Relaxed point defects in Mo2GaC (P63/mmc)

Each is one defect in a periodic cell, named by the atoms that it adds and removes. Nearby atoms may have rearranged, and its site needn't be the most stable one. Unless it was free, the lattice is the bulk crystal's, which may come from another functional.

One interstitial Mn atom (C18Ga18MnMo36, net moment 2.9 μB), relaxed in r2SCAN with the lattice free:
73
Lattice="9.222 0.0153 0 4.5977 -7.9639 0 0 0 -13.131" pbc="T T T"
C 4.58 -7.882 -13.126
C 10.731 -7.859 -13.108
C 9.208 -5.22 -13.108
C 1.515 -2.572 -13.127
C 7.712 -2.534 -13.121
Mo 6.154 -6.993 -12.098
Mo 4.615 -4.322 -12.132
Mo 3.071 -1.653 -12.098
Mo 9.147 -7.015 -11.99
Mo 7.617 -4.343 -12.041
Mo 6.098 -1.712 -12.04
Mo 12.278 -6.954 -11.925
Mo 10.765 -4.333 -11.925
Mo 9.223 -1.663 -11.902
Ga 4.764 -7.28 -9.856
Ga 10.483 -6.243 -9.856
Ga 7.524 -5.91 -9.856
Ga 3.503 -4.957 -9.856
Ga 5.914 -3.573 -9.856
Ga 8.921 -3.518 -9.856
Ga 2.119 -2.708 -9.856
Ga 4.692 -1.009 -9.856
Ga 7.464 -0.988 -9.856
Mn 2.375 -0.305 -9.856
Mo 12.278 -6.954 -7.786
Mo 10.765 -4.333 -7.787
Mo 9.223 -1.663 -7.809
Mo 9.147 -7.015 -7.721
Mo 7.617 -4.343 -7.67
Mo 6.098 -1.712 -7.671
Mo 6.154 -6.993 -7.613
Mo 4.615 -4.322 -7.579
Mo 3.071 -1.653 -7.613
C 4.58 -7.882 -6.585
C 10.731 -7.859 -6.603
C 9.208 -5.22 -6.603
C 1.515 -2.572 -6.585
C 7.712 -2.534 -6.59
C 7.646 -7.882 -6.458
C 3.046 -5.228 -6.548
C 6.101 -5.224 -6.455
C 4.577 -2.584 -6.455
Mo 7.69 -6.083 -5.36
Mo 10.734 -6.099 -5.434
Mo 9.224 -3.443 -5.443
Mo 1.485 -0.819 -5.367
Mo 4.628 -0.779 -5.36
Mo 7.68 -0.77 -5.444
Mo 4.545 -6.137 -5.35
Mo 3.008 -3.475 -5.35
Mo 6.179 -3.418 -5.342
Ga 6.126 -6.999 -3.29
Ga 9.248 -6.957 -3.29
Ga 12.217 -7.012 -3.29
Ga 10.685 -4.358 -3.29
Ga 4.591 -4.336 -3.29
Ga 7.74 -4.302 -3.29
Ga 3.052 -1.674 -3.29
Ga 9.161 -1.698 -3.29
Ga 6.195 -1.625 -3.29
Mo 4.545 -6.137 -1.231
Mo 7.69 -6.083 -1.22
Mo 3.008 -3.475 -1.23
Mo 6.179 -3.418 -1.238
Mo 1.485 -0.819 -1.213
Mo 4.628 -0.779 -1.22
Mo 10.734 -6.099 -1.147
Mo 9.224 -3.443 -1.137
Mo 7.68 -0.77 -1.137
C 7.646 -7.882 -0.122
C 6.101 -5.224 -0.125
C 4.577 -2.584 -0.125
C 3.046 -5.228 -0.033
